Relaxed structures: InP/ZnTe on InAs0.3125P0.6875(110)

Each layer is strained to the substrate's lattice, and an alloy is one quasirandom cell.

Bulk InP, strained in its (110) plane (InP), relaxed in r2SCAN+rVV10:
{"group": "Imm2", "cell": {"a": 4.132, "b": 4.206, "c": 5.948}, "sites": [["In", "2b", 0, 0.5, 0.2515], ["P", "2a", 0, 0, 0.4985]]}

Bulk ZnTe, strained in its (110) plane (ZnTe), relaxed in r2SCAN+rVV10:
{"group": "Imm2", "cell": {"a": 4.206, "b": 4.382, "c": 5.948}, "sites": [["Te", "2a", 0, 0, 0.2462], ["Zn", "2b", 0, 0.5, 0.0038]]}

A superlattice of the two layers (8 In, 8 P, 8 Te and 8 Zn atoms), relaxed in r2SCAN:
32
Lattice="4.2059 0 0 0 5.948 0 0 0 34.0559" pbc="T T T"
P 2.103 4.388 0.984
In 0 5.81 1.131
P 0 1.443 3.119
In 2.103 2.908 3.061
P 2.103 4.406 5.145
In 0 5.878 5.181
P 0 1.436 7.242
In 2.103 2.907 7.215
P 2.103 4.41 9.284
In 0 5.881 9.312
In 2.103 2.904 11.346
P 0 1.432 11.382
P 2.103 4.417 13.407
In 0 5.882 13.465
In 2.103 2.837 15.396
P 0 1.416 15.542
Zn 0 0.158 17.499
Te 2.103 4.529 17.673
Te 0 1.511 19.783
Zn 2.103 3.045 19.847
Zn 0 0.085 21.987
Te 2.103 4.501 22.019
Te 0 1.526 24.184
Zn 2.103 3.056 24.21
Zn 0 0.082 26.372
Te 2.103 4.499 26.398
Te 0 1.526 28.563
Zn 2.103 3.058 28.595
Zn 0 0.07 30.735
Te 2.103 4.484 30.799
Te 0 1.553 32.908
Zn 2.103 3.13 33.081
